Relaxed surfaces of Nb3SiC (Cmcm)

Miller indices refer to the conventional cell with roughly a = 3.3 Å, b = 10.5 Å, c = 8.2 Å. A slab's termination, or an adsorbate's site, needn't be the most stable one. Unless it was free, the lattice is the bulk crystal's, which may come from another functional.

A (130) slab with H added as an adsorbate (C8HNb24Si8), relaxed in r2SCAN with the first 21 atoms held:
41
Lattice="7.2223 0 0 0 8.2887 0 0 0 23.1333" pbc="T T F"
Si 1.94 6.217 6.087
C 4.875 0.062 6.628
C 4.875 4.083 6.628
Nb 7.005 4.632 6.598
Nb 4.538 6.217 6.582
Nb 7.005 7.801 6.598
Si 0.7 2.072 6.804
Nb 2.776 0.446 7.016
Nb 2.776 3.698 7.016
Nb 5.362 2.072 7.195
Si 6.802 6.217 8.541
Nb 2.179 6.217 8.737
Nb 4.769 4.594 8.955
Nb 4.769 7.839 8.955
C 2.591 0.015 9.141
C 2.591 4.13 9.141
Nb 0.439 0.446 9.28
Nb 0.439 3.699 9.28
Nb 3.088 2.072 9.573
Si 5.659 2.072 9.694
Si 4.451 6.217 10.939
Nb 7.022 6.217 11.058
Nb 2.449 4.589 11.35
Nb 2.449 7.844 11.349
C 0.294 4.16 11.491
C 0.295 8.273 11.49
Nb 5.338 0.454 11.688
Nb 5.338 3.691 11.688
Nb 0.704 2.072 11.881
Si 3.298 2.072 12.088
Nb 4.747 6.217 13.431
Nb 0.122 4.579 13.616
Nb 0.12 7.855 13.615
Si 2.189 6.218 13.795
C 5.251 4.217 13.998
C 5.251 8.217 13.997
Nb 3.113 0.481 14.059
Nb 5.571 2.074 14.091
Nb 3.113 3.663 14.06
Si 0.913 2.073 14.523
H 3.826 2.072 15.054

A (130) slab with H added as an adsorbate (C8HNb24Si8), relaxed in r2SCAN with the first 21 atoms held:
41
Lattice="7.2223 0 0 0 8.2887 0 0 0 23.1333" pbc="T T F"
Si 1.94 6.217 6.087
C 4.875 0.062 6.628
C 4.875 4.083 6.628
Nb 7.005 4.632 6.598
Nb 4.538 6.217 6.582
Nb 7.005 7.801 6.598
Si 0.7 2.072 6.804
Nb 2.776 0.446 7.016
Nb 2.776 3.698 7.016
Nb 5.362 2.072 7.195
Si 6.802 6.217 8.541
Nb 2.179 6.217 8.737
Nb 4.769 4.594 8.955
Nb 4.769 7.839 8.955
C 2.591 0.015 9.141
C 2.591 4.13 9.141
Nb 0.439 0.446 9.28
Nb 0.439 3.699 9.28
Nb 3.088 2.072 9.573
Si 5.659 2.072 9.694
Si 4.451 6.217 10.939
Nb 7.022 6.217 11.054
Nb 2.447 4.588 11.356
Nb 2.447 7.845 11.356
C 0.296 4.167 11.507
C 0.296 8.266 11.507
Nb 5.347 0.452 11.678
Nb 5.347 3.692 11.678
Nb 0.703 2.072 11.875
Si 3.298 2.072 12.078
Nb 4.777 6.217 13.452
Nb 0.116 4.606 13.636
Nb 0.116 7.827 13.636
Si 2.211 6.217 13.822
Nb 3.096 0.479 14.012
Nb 3.096 3.665 14.012
C 5.2 4.158 13.982
C 5.2 8.275 13.982
Nb 5.6 2.072 14.068
H 6.564 6.217 14.393
Si 0.952 2.072 14.53

A (130) slab with NH2 added as an adsorbate (C8H2NNb24Si8), relaxed in r2SCAN with the first 21 atoms held:
43
Lattice="7.2223 0 0 0 8.2887 0 0 0 23.1333" pbc="T T F"
Si 1.94 6.217 6.087
C 4.875 0.062 6.628
C 4.875 4.083 6.628
Nb 7.005 4.632 6.598
Nb 4.538 6.217 6.582
Nb 7.005 7.801 6.598
Si 0.7 2.072 6.804
Nb 2.776 0.446 7.016
Nb 2.776 3.698 7.016
Nb 5.362 2.072 7.195
Si 6.802 6.217 8.541
Nb 2.179 6.217 8.737
Nb 4.769 4.594 8.955
Nb 4.769 7.839 8.955
C 2.591 0.015 9.141
C 2.591 4.13 9.141
Nb 0.439 0.446 9.28
Nb 0.439 3.699 9.28
Nb 3.088 2.072 9.573
Si 5.659 2.072 9.694
Si 4.451 6.217 10.939
Nb 7.02 6.219 11.051
Nb 2.447 7.839 11.33
Nb 2.444 4.598 11.357
C 0.287 4.165 11.494
C 0.295 8.279 11.489
Nb 5.331 0.452 11.688
Nb 5.334 3.686 11.692
Nb 0.706 2.076 11.883
Si 3.3 2.045 12.121
Nb 4.742 6.218 13.42
Nb 0.109 4.588 13.617
Nb 0.143 7.875 13.607
Si 2.19 6.232 13.811
C 5.3 8.189 13.939
Nb 3.089 3.723 13.999
C 5.231 4.2 13.99
Nb 3.154 0.494 14.161
Nb 5.548 2.071 14.187
Si 0.922 2.107 14.534
N 4.169 1.518 15.842
H 4.664 0.83 16.405
H 3.684 2.138 16.479

A (130) slab with NH2 added as an adsorbate (C8H2NNb24Si8), relaxed in r2SCAN with the first 21 atoms held:
43
Lattice="7.2223 0 0 0 8.2887 0 0 0 23.1333" pbc="T T F"
Si 1.94 6.217 6.087
C 4.875 0.062 6.628
C 4.875 4.083 6.628
Nb 7.005 4.632 6.598
Nb 4.538 6.217 6.582
Nb 7.005 7.801 6.598
Si 0.7 2.072 6.804
Nb 2.776 0.446 7.016
Nb 2.776 3.698 7.016
Nb 5.362 2.072 7.195
Si 6.802 6.217 8.541
Nb 2.179 6.217 8.737
Nb 4.769 4.594 8.955
Nb 4.769 7.839 8.955
C 2.591 0.015 9.141
C 2.591 4.13 9.141
Nb 0.439 0.446 9.28
Nb 0.439 3.699 9.28
Nb 3.088 2.072 9.573
Si 5.659 2.072 9.694
Si 4.451 6.217 10.939
Nb 7.025 6.216 11.048
Nb 2.452 4.585 11.338
Nb 2.451 7.847 11.337
C 0.296 4.161 11.495
C 0.296 8.271 11.494
Nb 5.336 0.45 11.681
Nb 5.336 3.694 11.681
Nb 0.711 2.072 11.881
Si 3.301 2.072 12.108
Nb 4.759 6.217 13.428
Nb 0.148 4.577 13.616
Nb 0.148 7.857 13.616
Si 2.213 6.215 13.808
Nb 5.563 2.072 14.035
C 5.285 4.232 13.976
C 5.286 8.201 13.977
Nb 3.144 0.496 14.111
Nb 3.145 3.646 14.112
Si 0.87 2.072 14.508
N 3.755 2.065 15.648
H 4.627 2.059 16.2
H 3.036 2.084 16.363
